Relaxed surfaces of KSi3P3 (Pbam)

Miller indices refer to the conventional cell with roughly a = 9.8 Å, b = 18.5 Å, c = 3.5 Å. A slab's termination, or an adsorbate's site, needn't be the most stable one. Unless it was free, the lattice is the bulk crystal's, which may come from another functional.

A (010) slab (4 K, 12 P and 12 Si atoms), relaxed in r2SCAN+rVV10:
28
Lattice="3.5233 0 0 0 9.8337 0 0 0 32.3636" pbc="T T F"
P 1.762 8.777 7.759
K 0 1.683 8.138
Si 0 8.087 8.904
P 0 5.802 9.377
P 1.762 2.16 10.847
Si 1.762 5.861 10.799
Si 0 8.7 11.172
Si 0 1.103 11.817
Si 1.762 4.009 12.213
P 1.762 7.688 12.192
P 0 4.048 13.631
Si 0 1.771 14.059
K 0 8.033 15.09
P 1.762 1.111 15.241
P 1.762 6.028 17.122
K 0 3.116 17.273
Si 0 6.688 18.304
P 0 8.965 18.733
P 1.762 2.771 20.171
Si 1.762 8.926 20.15
Si 0 6.02 20.547
Si 0 3.783 21.191
P 1.762 7.077 21.517
Si 1.762 0.944 21.565
P 0 0.886 22.986
Si 0 3.17 23.46
K 0 6.6 24.226
P 1.762 3.86 24.605

A (231) slab (20 K, 60 P and 60 Si atoms), relaxed in r2SCAN+rVV10 with the first 54 atoms held:
140
Lattice="12.0978 0 0 -5.9412 20.5828 0 0 0 28.3141" pbc="T T F"
P 7.267 16.365 12.007
P 3.285 17.939 11.975
K -3.521 19.519 12.104
Si 6.562 12.723 12.163
Si 7.724 5.917 12.339
Si -1.139 15.795 12.272
Si -1.021 5.453 12.384
P -0.134 19.517 12.39
P 0.026 9.162 12.529
Si 1.324 2.173 12.727
P 9.211 4.201 12.723
K 3.413 8.947 12.716
Si 2.214 16.064 12.654
K 8.469 0.876 12.995
P 2.671 5.623 12.989
Si -1.54 7.651 12.985
Si 3.728 14.342 13.057
P 11.856 0.661 13.183
Si 0.806 4.371 13.328
P 6.075 10.889 13.322
Si 4.158 3.906 13.373
Si 7.08 14.611 13.439
Si -0.62 17.683 13.548
K -2.636 10.887 13.607
P 2.656 12.468 13.736
P -1.326 14.041 13.704
P 3.177 2.004 14.111
P 6.653 6.624 14.203
P 5.215 15.17 14.61
P 1.233 16.743 14.578
K 6.524 18.324 14.707
Si 4.509 11.527 14.766
Si 5.672 4.722 14.941
Si -3.191 14.6 14.875
Si 9.024 4.257 14.986
P -2.186 18.322 14.992
P -2.026 7.967 15.131
Si 11.37 0.977 15.329
P 7.159 3.005 15.325
K 1.361 7.752 15.319
Si 0.161 14.868 15.257
P 0.619 4.427 15.591
Si 8.506 6.455 15.587
K 0.476 20.264 15.598
Si 1.675 13.147 15.66
P 3.863 20.049 15.785
Si 10.851 3.175 15.93
P 4.023 9.693 15.924
Si 2.106 2.711 15.975
Si 5.028 13.416 16.042
K 7.41 9.691 16.21
Si -2.673 16.488 16.151
P 0.604 11.272 16.339
P -3.378 12.846 16.307
K 2.963 6.261 6.607
P 6.446 6.611 7.108
Si 0.864 8.313 7.895
P 3.95 3.438 7.952
Si -4.852 17.24 8.011
P -1.613 14.155 8.267
Si 5.504 4.944 8.366
Si 8.054 6.042 8.382
P 2.773 16.627 8.42
Si 3.484 18.805 8.449
P 6.677 15.039 8.469
K 2.469 13.097 8.704
Si -1.276 16.236 8.69
P -1.213 8.901 8.888
P 5.655 18.617 9.133
K 4.866 0.416 9.306
P 7.454 4.099 9.261
P 1.991 9.843 9.281
P -2.887 17.651 9.328
Si -3.562 14.134 9.488
P 2.261 20.294 9.5
Si 9.83 7.054 9.608
Si 0.846 16.859 9.623
Si 0.99 6.594 9.7
K 6.358 9.52 9.789
K 10.747 1.955 10.031
P 4.78 6.511 10.038
Si 3.3 3.375 10.108
P -0.853 5.298 10.096
Si 4.241 17.097 10.139
Si 0.478 8.723 10.434
Si 5.8 15.439 10.481
P 1.846 1.774 10.574
K -0.651 11.896 10.645
P 8.122 12.222 10.605
Si 2.829 5.562 10.704
Si -2.992 15.911 10.838
Si 6.19 4.979 10.939
Si 1.39 18.762 10.925
P 0.753 15.158 11.141
P 4.704 13.604 11.171
P 5.165 3.091 11.539
P 8.724 7.764 11.497
P 1.106 0.864 16.817
P 4.666 5.537 16.775
P -0.815 15.606 17.143
P 3.136 14.053 17.173
Si 3.64 3.649 17.375
Si 2.499 10.449 17.389
Si 6.881 13.3 17.476
Si 7.001 3.066 17.61
P 7.984 6.854 17.74
P -4.233 16.989 17.709
K 4.54 17.315 17.669
Si -1.911 13.772 17.833
Si 3.41 20.488 17.88
P 10.684 3.33 18.218
Si 6.531 5.253 18.206
Si -0.352 12.114 18.175
P 5.051 2.117 18.276
K -0.917 6.673 18.283
K -2.469 19.691 18.525
Si 8.84 2.034 18.614
Si 0 1.574 18.706
Si 3.043 12.352 18.691
P 1.628 8.917 18.814
Si 7.451 15.077 18.826
K 4.964 8.212 19.008
P 6.775 11.56 18.986
P 1.898 19.368 19.033
P 2.376 4.529 19.053
P -1.766 10.594 19.181
P 5.102 20.31 19.426
Si 5.165 12.975 19.624
K 1.42 16.114 19.61
P -2.788 14.172 19.845
Si 1.776 2.586 19.932
Si 4.326 3.684 19.948
Si 0.405 10.406 19.865
P 1.116 12.584 19.894
P 5.502 15.056 20.047
Si -3.356 11.97 20.303
Si 8.966 0.315 20.419
P 5.88 5.19 20.362
P 3.385 2.017 21.206
K 6.867 2.367 21.707

A (120) slab (16 K, 48 P and 48 Si atoms), relaxed in r2SCAN+rVV10 with the first 36 atoms held:
112
Lattice="7.0466 0 0 0 27.1411 0 0 0 29.1135" pbc="T T F"
P 1.762 0.881 12.64
P 5.285 0.881 12.64
P 1.762 5.323 12.691
P 5.285 5.323 12.691
K 0 25.174 12.715
K 3.523 25.174 12.715
Si 1.762 7.613 12.937
Si 5.285 7.613 12.937
P 1.762 19.332 13.107
P 5.285 19.332 13.107
Si 0 20.766 13.097
Si 3.523 20.766 13.097
K 0 12.547 13.613
K 3.523 12.547 13.613
K 0 3.067 14.557
K 3.523 3.067 14.557
Si 0 21.989 15.073
Si 3.523 21.989 15.073
P 1.762 23.424 15.062
P 5.285 23.424 15.062
Si 1.762 8.001 15.232
Si 5.285 8.001 15.232
P 1.762 10.291 15.479
P 5.285 10.291 15.479
P 1.762 14.733 15.53
P 5.285 14.733 15.53
K 0 17.581 15.454
K 3.523 17.581 15.454
P 0 6.982 16.223
P 3.523 6.982 16.223
P 0 27.035 16.542
P 3.523 27.035 16.542
Si 0 14.399 16.844
Si 3.523 14.399 16.844
Si 0 10.353 16.912
Si 3.523 10.353 16.912
Si 0 14.541 8.026
P 1.599 16.261 8.173
P 5.447 16.261 8.173
K 0 23.895 8.154
Si 1.774 0.899 8.591
Si 5.273 0.899 8.591
P 1.763 3.162 8.663
P 5.283 3.162 8.663
Si 3.523 15.27 8.736
P 1.76 7.698 8.764
P 5.286 7.698 8.764
K 0 10.558 8.791
K 3.523 10.447 9.081
P 0 27.003 9.448
P 3.523 26.968 9.456
P 0 20.006 9.776
P 3.523 19.968 9.762
Si 0 7.333 10.047
Si 3.523 7.31 10.04
Si 0 3.262 10.089
Si 3.523 3.26 10.091
Si 0 13.864 10.282
Si 3.523 13.662 10.368
Si 1.657 16.72 10.403
Si 5.39 16.72 10.403
P 1.763 23.201 10.718
P 5.283 23.201 10.718
P 1.714 12.512 10.846
P 5.332 12.512 10.846
Si 1.757 19.018 10.806
Si 5.289 19.018 10.806
Si 3.523 21.891 11.028
Si 0 21.906 11.073
Si 0 5.301 11.232
Si 3.523 5.293 11.237
Si 3.523 1.29 11.344
Si 0 1.299 11.357
P 3.523 15.776 11.356
P 0 15.779 11.606
P 0 8.643 11.976
P 3.523 8.631 11.973
Si 0 20.957 17.169
Si 3.523 20.955 17.166
P 1.801 3.128 17.305
P 5.245 3.128 17.305
Si 1.761 23.801 17.343
Si 5.286 23.801 17.343
P 1.761 19.644 17.529
P 5.286 19.644 17.529
Si 0 1.931 17.7
Si 1.815 26.109 17.657
Si 5.231 26.109 17.657
Si 3.523 1.791 17.868
Si 0 8.348 18.124
Si 3.523 8.307 18.093
Si 0 12.401 18.078
Si 3.523 12.414 18.064
P 0 22.874 18.427
P 3.523 22.867 18.425
P 0 15.733 18.702
P 3.523 15.739 18.696
K 0 5.175 19.028
K 3.523 5.081 19.256
Si 0 0.374 19.392
P 1.771 7.936 19.41
P 5.276 7.936 19.41
P 1.763 12.562 19.487
P 5.284 12.562 19.487
Si 1.765 14.879 19.835
Si 5.281 14.879 19.835
K 0 18.588 19.914
K 3.523 18.592 19.915
P 1.906 26.513 19.913
P 5.14 26.513 19.913
Si 3.523 1.089 20.11
K 3.523 10.212 20.997

A (111) slab (16 K, 48 P and 48 Si atoms), relaxed in r2SCAN+rVV10 with the first 42 atoms held:
112
Lattice="10.4458 0 0 1.1884 18.9956 0 0 0 28.4653" pbc="T T F"
P 9.697 2.735 11.982
Si 7.787 7.707 12.169
Si 8.199 17.614 12.175
Si 2.382 8.696 12.278
Si 3.158 18.58 12.412
Si 1.782 10.947 12.459
K 6.368 2.501 12.63
K 10.959 14.178 12.57
Si 5.099 5.732 12.741
Si 4.911 17.095 12.787
Si 4.498 7.983 12.922
Si 9.54 8.972 13.031
Si 10.315 18.061 13.024
P 7.63 13.944 13.218
P 0.816 7.486 13.394
Si 9.727 1.242 13.629
P 7.245 6.016 13.572
P 6.633 18.366 13.639
K 5.142 11.786 13.83
P 3.88 4.317 13.947
P 4.265 15.41 14.154
P 1.428 0.689 14.312
P 1.813 11.783 14.519
K 0.551 4.314 14.635
Si 6.411 14.858 14.837
P 10.693 16.73 14.826
P 8.893 10.084 14.893
P 4.876 8.614 15.071
P 8.508 2.156 15.248
Si 6.598 7.128 15.434
Si 7.011 17.034 15.441
Si 1.194 8.117 15.544
Si 11.04 10.368 15.725
Si 1.97 18 15.678
K 9.77 13.599 15.836
K 5.18 1.922 15.896
Si 3.91 5.153 16.007
Si 3.723 16.516 16.053
Si 3.31 7.404 16.187
Si 8.352 8.393 16.297
Si 9.127 17.482 16.29
P 6.442 13.365 16.483
P 1.882 1.041 7.485
Si 7.639 16.398 7.867
K 3.812 3.719 8.051
P 10.92 11.296 8.171
K 1.082 14.711 8.176
P 2.47 17.933 8.178
P 0.706 2.635 8.421
P 7.147 9.761 8.406
Si 2.554 11.464 8.681
K 8.041 3.442 9.239
Si 8.695 8.6 9.246
Si 9.181 17.633 9.229
Si 4.218 18.948 9.18
Si 6.123 6.282 9.264
Si 6.211 17.65 9.449
P 3.675 13.157 9.497
Si 3.608 9.651 9.576
Si 5.702 8.579 9.663
Si 10.705 9.689 9.679
P 8.788 15.412 9.723
Si 11.383 18.401 9.763
P 1.979 8.195 10.083
P 8.275 6.647 10.203
K 7.032 12.427 10.183
Si 0.391 1.624 10.387
P 7.818 18.975 10.434
P 5.09 4.877 10.704
P 5.424 16.033 10.861
P 2.56 1.194 11.002
P 3.501 11.568 11.021
K 1.747 4.904 11.171
P 10.096 10.7 11.63
Si 7.494 15.516 11.622
P 1.467 17.226 11.627
P 6.101 9.191 11.85
P 10.037 6.909 16.615
Si 8.644 0.584 16.843
P 6.043 5.4 16.835
P 5.414 17.87 16.838
K 3.945 11.196 17.294
P 2.191 4.532 17.445
P 3.132 14.906 17.464
P 0.268 0.067 17.604
P 11.048 11.223 17.762
P 9.509 16.121 18.032
Si 5.302 14.476 18.078
K 9.107 3.673 18.282
P 7.863 9.453 18.262
P 3.713 7.905 18.382
P 7.35 0.687 18.742
Si 5.943 16.694 18.702
Si 5.434 6.411 18.786
Si 10.436 7.521 18.802
Si 2.084 6.449 18.889
P 2.017 2.943 18.968
Si 11.115 17.445 19.016
Si 7.443 7.5 19.22
Si 10.015 9.818 19.202
K 8.097 12.658 19.226
Si 8.146 17.462 19.236
Si 2.662 16.148 19.285
Si 3.139 4.636 19.784
P 4.986 13.465 20.044
P 8.992 6.339 20.059
K 4.61 1.389 20.289
P 5.218 4.804 20.294
P 4.41 17.162 20.287
K 1.88 12.381 20.414
Si 9.688 18.697 20.598
P 3.811 15.059 20.98

A (110) slab (16 K, 48 P and 48 Si atoms), relaxed in r2SCAN+rVV10 with the first 56 atoms held:
112
Lattice="7.0466 0 0 0 21.1314 0 0 0 32.9681" pbc="T T F"
Si 0 18.934 12.348
Si 3.523 18.934 12.348
P 1.762 2.395 12.443
P 5.285 2.395 12.443
Si 0 16.648 12.83
Si 3.523 16.648 12.83
K 0 13.187 13.125
K 3.523 13.187 13.125
K 0 5.117 13.285
K 3.523 5.117 13.285
Si 0 1.657 13.581
Si 3.523 1.657 13.581
P 1.762 15.91 13.968
P 5.285 15.91 13.968
Si 0 20.502 14.063
Si 3.523 20.502 14.063
Si 0 9.415 14.337
Si 3.523 9.415 14.337
P 1.762 10.777 14.787
P 5.285 10.777 14.787
P 1.762 20.1 15.44
P 5.285 20.1 15.44
P 0 2.342 15.796
P 3.523 2.342 15.796
P 1.762 6.365 15.911
P 5.285 6.365 15.911
Si 0 7.721 15.948
Si 3.523 7.721 15.948
Si 1.762 1.059 16.408
Si 5.285 1.059 16.408
K 0 17.365 16.484
K 3.523 17.365 16.484
Si 1.762 10.389 17.058
Si 5.285 10.389 17.058
P 0 13.723 17.346
P 3.523 13.723 17.346
P 0 9.158 17.768
P 3.523 9.158 17.768
Si 1.762 12.492 18.057
Si 5.285 12.492 18.057
K 0 5.516 18.631
K 3.523 5.516 18.631
Si 1.762 0.69 18.706
Si 5.285 0.69 18.706
Si 0 15.16 19.167
Si 3.523 15.16 19.167
P 1.762 16.516 19.204
P 5.285 16.516 19.204
P 0 20.539 19.318
P 3.523 20.539 19.318
P 1.762 2.781 19.674
P 5.285 2.781 19.674
P 1.762 12.104 20.327
P 5.285 12.104 20.327
Si 0 13.466 20.777
Si 3.523 13.466 20.777
K 0 13.607 8.499
P 3.523 8.883 8.641
P 0 8.884 8.657
P 0 4.171 8.868
P 3.523 4.168 8.869
Si 1.763 5.427 8.877
Si 5.284 5.427 8.877
Si 1.764 7.702 9.42
Si 5.283 7.702 9.42
Si 1.777 17.197 9.885
Si 5.27 17.197 9.885
K 3.523 0.95 10.133
K 0 0.956 10.129
Si 0 10.426 10.421
Si 3.523 10.449 10.377
P 1.755 11.775 10.454
P 5.292 11.775 10.454
P 0 16.015 10.623
P 3.523 15.968 10.618
P 1.763 19.287 10.959
P 5.284 19.287 10.959
P 1.77 7.443 11.715
P 5.276 7.443 11.715
Si 0 8.812 12.095
Si 3.523 8.843 12.08
Si 3.523 2.349 21.062
Si 0 2.35 21.064
P 1.755 6.864 21.093
P 5.292 6.864 21.093
Si 3.523 0.048 21.523
K 0 9.553 21.502
K 3.523 9.553 21.496
Si 0 0.067 21.556
K 0 17.688 21.832
K 3.523 17.681 21.819
Si 3.523 6.163 22.237
Si 0 6.141 22.252
P 1.769 20.441 22.654
P 5.277 20.441 22.654
Si 0 3.888 22.816
Si 3.523 3.915 22.794
Si 0 14.221 23.033
Si 3.523 14.221 23.033
P 1.762 15.434 23.566
P 5.285 15.434 23.566
Si 0 12.079 23.983
Si 3.523 12.079 23.983
P 1.769 3.606 24.202
P 5.277 3.606 24.202
P 1.762 10.817 24.26
P 5.285 10.817 24.26
P 0 6.998 24.441
P 3.523 7.01 24.427
K 3.523 0.795 24.974
Si 1.768 5.761 25.003
Si 5.279 5.761 25.003

A (201) slab (16 K, 48 P and 48 Si atoms), relaxed in r2SCAN+rVV10 with the first 44 atoms held:
112
Lattice="12.0978 0 0 0 18.7038 0 0 0 26.2569" pbc="T T F"
P 9.912 3.726 10.904
P 3.863 5.626 10.904
Si 1.031 9.646 11.042
Si 7.08 18.409 11.042
P 1.233 2.118 11.186
P 7.282 7.234 11.186
P 4.723 10.054 11.52
P 10.772 18.002 11.52
P 5.215 0.702 11.873
P 11.264 8.65 11.873
P 8.705 11.47 12.206
P 2.656 16.585 12.206
Si 8.907 0.295 12.351
Si 2.858 9.057 12.351
P 0.026 13.078 12.489
P 6.075 14.978 12.489
Si 0.161 0.698 12.586
Si 6.21 8.654 12.586
Si 9.425 2.543 12.722
Si 3.376 6.809 12.722
K 3.413 12.961 12.749
K 9.462 15.095 12.749
K 4.472 3.609 13.508
K 10.521 5.743 13.508
Si 10.558 11.895 13.534
Si 4.509 16.161 13.534
Si 7.724 10.05 13.671
Si 1.675 18.006 13.671
P 7.86 3.726 13.768
P 1.811 5.626 13.768
Si 11.077 9.646 13.906
Si 5.028 18.409 13.906
P 11.278 2.118 14.05
P 5.229 7.234 14.05
P 2.671 10.054 14.384
P 8.72 18.002 14.384
P 3.162 0.702 14.736
P 9.211 8.65 14.736
P 6.653 11.47 15.07
P 0.604 16.585 15.07
Si 6.855 0.295 15.215
Si 0.806 9.057 15.215
P 10.072 13.078 15.353
P 4.023 14.978 15.353
Si 1.847 11.87 7.175
Si 7.896 16.186 7.175
P 1.582 1.487 7.667
K 9.013 3.803 7.666
K 2.964 5.549 7.666
P 7.631 7.865 7.667
Si 0.059 10.305 7.857
Si 6.108 17.75 7.857
P 0.254 3.2 8.013
P 6.302 6.152 8.013
P 6.697 9.851 8.384
P 0.648 18.205 8.384
Si 2.811 10.209 8.553
Si 8.86 17.847 8.553
P 7.255 0.672 9.027
P 1.207 8.68 9.027
P 10.804 11.485 9.284
P 4.755 16.571 9.284
Si 10.861 0.159 9.426
Si 4.812 9.193 9.426
P 2.361 12.288 9.488
P 8.41 15.768 9.488
Si 2.066 0.632 9.735
Si 8.115 8.72 9.735
K 6.566 12.846 9.809
K 0.517 15.21 9.809
Si 11.443 2.434 9.901
Si 5.394 6.918 9.901
K 6.621 3.705 10.633
K 0.573 5.647 10.633
Si 9.801 10.043 10.737
Si 0.462 11.828 10.696
Si 6.511 16.227 10.696
Si 3.753 18.013 10.737
Si 10.182 0.691 15.52
Si 4.133 8.661 15.52
Si 7.423 2.476 15.561
Si 1.375 6.876 15.561
K 1.264 13.057 15.624
K 7.313 14.999 15.624
K 1.319 3.494 16.448
K 7.368 5.858 16.448
Si 8.54 11.786 16.356
Si 2.491 16.27 16.356
Si 5.82 9.984 16.521
Si 11.869 18.072 16.521
P 5.525 2.936 16.769
P 11.574 6.416 16.769
Si 9.122 9.511 16.831
Si 3.073 18.545 16.831
P 9.179 2.133 16.973
P 3.13 7.219 16.973
P 0.63 10.024 17.23
P 6.679 18.031 17.23
Si 5.075 0.857 17.703
Si 11.124 8.495 17.703
P 1.189 0.499 17.873
P 7.237 8.853 17.873
P 7.632 12.552 18.244
P 1.583 15.504 18.244
Si 7.827 0.953 18.4
Si 1.778 8.398 18.4
P 6.303 10.839 18.59
K 10.97 13.155 18.591
K 4.922 14.901 18.591
P 0.254 17.217 18.59
Si 6.039 2.518 19.082
Si 12.088 6.834 19.082

A (100) slab (8 K, 24 P and 24 Si atoms), relaxed in r2SCAN+rVV10:
56
Lattice="3.5233 0 0 0 18.7038 0 0 0 33.4763" pbc="T T F"
Si 0 9.75 7.788
Si 1.762 1.029 7.912
P 0 2.4 7.968
P 1.762 13.209 8.062
Si 0 11.99 8.587
P 1.762 8.726 8.855
K 0 6.05 9.544
P 1.762 18.14 9.581
K 0 15.098 10.079
Si 0 2.579 10.308
Si 0 0.291 10.717
Si 1.762 9.94 10.792
P 0 11.344 10.837
P 1.762 3.714 11.039
P 0 7.208 12.743
Si 1.762 8.635 12.723
Si 0 18.331 12.95
P 1.762 14.931 12.97
Si 0 16.102 13.638
P 1.762 0.636 13.97
K 0 3.508 13.953
P 1.762 10.026 14.563
K 0 12.855 14.866
Si 0 6.804 15.017
Si 0 9.057 15.613
P 1.762 5.65 15.724
Si 1.762 17.982 15.824
P 0 16.565 15.91
P 0 2.139 17.566
Si 1.762 0.721 17.652
P 1.762 13.054 17.752
Si 0 9.647 17.863
Si 0 11.9 18.459
K 0 5.849 18.611
P 1.762 8.678 18.914
K 0 15.196 19.523
P 1.762 18.068 19.506
Si 0 2.601 19.839
Si 0 0.373 20.527
P 1.762 3.772 20.507
P 0 11.496 20.734
Si 1.762 10.069 20.753
P 1.762 14.989 22.438
P 0 7.359 22.639
Si 1.762 8.763 22.684
Si 0 18.413 22.759
Si 0 16.125 23.168
K 0 3.606 23.397
P 1.762 0.564 23.895
K 0 12.653 23.933
P 1.762 9.978 24.621
Si 0 6.714 24.889
P 1.762 5.495 25.415
P 0 16.304 25.508
Si 1.762 17.675 25.564
Si 0 8.953 25.688

A (100) slab (8 K, 24 P and 24 Si atoms), relaxed in r2SCAN+rVV10:
56
Lattice="3.5233 0 0 0 18.7038 0 0 0 33.4763" pbc="T T F"
Si 0 9.784 7.819
Si 1.762 1.145 7.904
P 0 2.521 8.039
P 1.762 13.231 8.13
Si 0 12.019 8.669
P 1.762 8.748 8.871
K 0 6.032 9.52
P 1.762 18.221 9.562
K 0 15.22 10.061
Si 0 2.642 10.369
Si 0 0.345 10.72
Si 1.762 9.943 10.816
P 0 11.352 10.898
P 1.762 3.771 11.116
P 0 7.194 12.749
Si 1.762 8.62 12.737
P 1.762 14.945 12.944
Si 0 18.351 12.94
Si 0 16.117 13.619
P 1.762 0.646 13.974
K 0 3.5 13.996
P 1.762 10.031 14.561
K 0 12.872 14.84
Si 0 6.804 15.031
Si 0 9.06 15.613
P 1.762 5.657 15.748
Si 1.762 17.986 15.82
P 0 16.565 15.896
P 0 2.139 17.58
Si 1.762 0.718 17.656
P 1.762 13.047 17.728
Si 0 9.644 17.864
Si 0 11.9 18.446
K 0 5.832 18.636
P 1.762 8.672 18.915
K 0 15.204 19.481
P 1.762 18.058 19.502
Si 0 2.587 19.858
Si 0 0.353 20.536
P 1.762 3.759 20.532
Si 1.762 10.084 20.74
P 0 11.51 20.727
P 1.762 14.933 22.36
P 0 7.351 22.578
Si 1.762 8.761 22.66
Si 0 18.358 22.757
Si 0 16.062 23.108
K 0 3.484 23.415
P 1.762 0.482 23.914
K 0 12.672 23.957
P 1.762 9.956 24.606
Si 0 6.685 24.808
P 1.762 5.473 25.346
P 0 16.183 25.437
Si 1.762 17.559 25.573
Si 0 8.92 25.657

A (110) slab (8 K, 24 P and 24 Si atoms), relaxed in r2SCAN+rVV10 with the first 26 atoms held:
56
Lattice="3.5233 0 0 0 21.1314 0 0 0 32.3942" pbc="T T F"
Si 0 12.071 12.256
K 0 8.611 12.552
K 0 0.541 12.711
Si 0 18.212 13.007
P 1.762 11.333 13.394
Si 0 15.926 13.489
Si 0 4.839 13.763
P 1.762 6.201 14.213
P 1.762 15.524 14.866
P 0 18.898 15.223
P 1.762 1.789 15.337
Si 0 3.145 15.374
Si 1.762 17.615 15.834
K 0 12.789 15.91
Si 1.762 5.813 16.484
P 0 9.147 16.773
P 0 4.582 17.194
Si 1.762 7.916 17.483
K 0 0.94 18.057
Si 1.762 17.246 18.132
Si 0 10.584 18.593
P 1.762 11.939 18.63
P 0 15.963 18.744
P 1.762 19.336 19.1
P 1.762 7.528 19.754
Si 0 8.89 20.204
P 0 4.364 8.083
Si 1.762 0.9 8.392
P 0 20.765 8.431
Si 1.762 3.193 8.857
Si 1.762 12.571 9.409
K 0 17.537 9.548
Si 0 5.91 9.849
P 1.762 7.231 9.953
P 0 11.345 10.048
P 1.762 14.706 10.374
P 1.762 2.875 11.145
Si 0 4.265 11.511
Si 0 14.353 11.761
P 1.762 18.974 11.882
P 1.762 2.272 20.514
Si 0 18.939 20.497
K 0 4.974 20.912
Si 0 16.632 20.933
K 0 13.043 21.234
Si 0 1.613 21.694
P 1.762 15.858 22.063
Si 0 20.495 22.235
Si 0 9.646 22.466
P 1.762 10.86 23.009
Si 0 7.501 23.404
P 1.762 20.21 23.634
P 1.762 6.234 23.671
P 0 2.419 23.853
K 0 17.534 24.203
Si 1.762 1.234 24.596

A (210) slab (12 K, 36 P and 36 Si atoms), relaxed in r2SCAN+rVV10 with the first 34 atoms held:
84
Lattice="3.5233 0 0 0 38.6786 0 0 0 29.7708" pbc="T T F"
P 1.762 19.765 12.139
P 1.762 29.502 12.393
Si 0 7.012 12.535
Si 0 21.078 12.48
P 1.762 37.267 12.622
P 1.762 8.325 12.877
P 1.762 3.774 12.979
Si 0 33.955 13.52
Si 1.762 13.607 13.586
Si 0 36.291 13.565
Si 0 4.999 13.724
P 0 12.219 13.893
K 0 1.051 14.055
Si 1.762 23.428 14.162
K 0 18.326 14.598
P 0 22.068 14.577
P 1.762 33.254 14.771
P 1.762 15.425 14.999
P 0 26.611 15.194
K 0 30.354 15.173
Si 1.762 25.251 15.609
K 0 8.95 15.716
P 0 36.46 15.878
Si 0 5.001 16.047
Si 0 12.388 16.206
Si 1.762 35.073 16.185
Si 0 14.724 16.251
P 1.762 6.227 16.792
P 1.762 1.676 16.894
P 1.762 11.412 17.149
Si 0 2.989 17.236
Si 0 27.601 17.291
P 1.762 19.177 17.377
P 1.762 28.914 17.632
P 1.762 16.842 7.931
P 1.762 21.87 8.048
Si 0 13.446 8.513
Si 0 25.232 8.484
P 1.762 26.521 8.533
Si 0 15.813 8.764
Si 0 22.918 8.85
Si 1.762 31.619 8.799
P 0 30.277 9.131
K 0 19.309 9.257
P 0 1.281 9.648
Si 1.762 2.53 9.791
P 1.762 12.743 9.815
K 0 36.456 10.028
P 1.762 33.481 10.204
P 0 5.982 10.433
Si 1.762 4.623 10.832
K 0 10.337 11.02
P 0 15.768 11.101
Si 0 23.066 11.221
Si 1.762 14.395 11.389
K 0 26.964 11.55
Si 0 30.488 11.454
Si 0 32.827 11.476
P 1.762 24.258 12.029
P 1.762 24.422 17.742
K 0 21.715 18.221
Si 0 15.852 18.295
Si 0 18.191 18.317
Si 1.762 34.284 18.382
Si 0 25.614 18.55
P 0 32.911 18.67
K 0 38.343 18.751
Si 1.762 5.378 18.938
P 0 4.018 19.337
P 1.762 15.199 19.567
K 0 12.224 19.743
Si 1.762 7.47 19.98
P 1.762 35.937 19.956
P 0 8.719 20.123
K 0 29.37 20.514
P 0 18.403 20.64
Si 0 25.761 20.921
Si 1.762 17.06 20.972
Si 0 32.866 21.007
P 1.762 22.158 21.238
Si 0 23.447 21.286
Si 0 35.233 21.258
P 1.762 26.809 21.722
P 1.762 31.838 21.84

A (210) slab (12 K, 36 P and 36 Si atoms), relaxed in r2SCAN+rVV10 with the first 34 atoms held:
84
Lattice="3.5233 0 0 0 38.6786 0 0 0 29.7708" pbc="T T F"
P 1.762 19.765 12.139
P 1.762 29.502 12.393
Si 0 7.012 12.535
Si 0 21.078 12.48
P 1.762 37.267 12.622
P 1.762 8.325 12.877
P 1.762 3.774 12.979
Si 0 33.955 13.52
Si 1.762 13.607 13.586
Si 0 36.291 13.565
Si 0 4.999 13.724
P 0 12.219 13.893
K 0 1.051 14.055
Si 1.762 23.428 14.162
K 0 18.326 14.598
P 0 22.068 14.577
P 1.762 33.254 14.771
P 1.762 15.425 14.999
P 0 26.611 15.194
K 0 30.354 15.173
Si 1.762 25.251 15.609
K 0 8.95 15.716
P 0 36.46 15.878
Si 0 5.001 16.047
Si 0 12.388 16.206
Si 1.762 35.073 16.185
Si 0 14.724 16.251
P 1.762 6.227 16.792
P 1.762 1.676 16.894
P 1.762 11.412 17.149
Si 0 2.989 17.236
Si 0 27.601 17.291
P 1.762 19.177 17.377
P 1.762 28.914 17.632
P 1.762 16.519 7.957
P 1.762 21.695 8.12
Si 0 13.249 8.344
Si 0 25.088 8.419
P 1.762 26.379 8.453
Si 1.762 31.613 8.79
Si 0 22.789 8.859
Si 0 15.66 8.961
P 0 30.275 9.146
K 0 19.119 9.313
P 0 1.283 9.64
Si 1.762 2.526 9.783
P 1.762 12.916 9.793
K 0 36.464 10.02
P 1.762 33.483 10.2
P 0 5.98 10.434
Si 1.762 4.618 10.83
K 0 10.415 10.999
Si 0 23.062 11.221
P 0 15.887 11.251
Si 1.762 14.486 11.431
K 0 26.987 11.417
Si 0 30.497 11.46
Si 0 32.835 11.475
P 1.762 24.263 12.021
P 1.762 24.416 17.75
Si 0 15.845 18.296
Si 0 18.182 18.31
Si 1.762 34.194 18.34
K 0 21.692 18.354
Si 0 25.617 18.549
P 0 32.793 18.519
K 0 38.264 18.772
Si 1.762 5.383 18.941
P 0 4.02 19.337
P 1.762 15.196 19.571
K 0 12.215 19.751
Si 1.762 7.475 19.988
P 1.762 35.763 19.977
P 0 8.718 20.131
K 0 29.56 20.457
P 0 18.404 20.624
Si 0 33.019 20.81
Si 0 25.89 20.911
Si 1.762 17.066 20.981
P 1.762 22.3 21.318
Si 0 23.591 21.352
Si 0 35.43 21.427
P 1.762 26.984 21.651
P 1.762 32.16 21.814
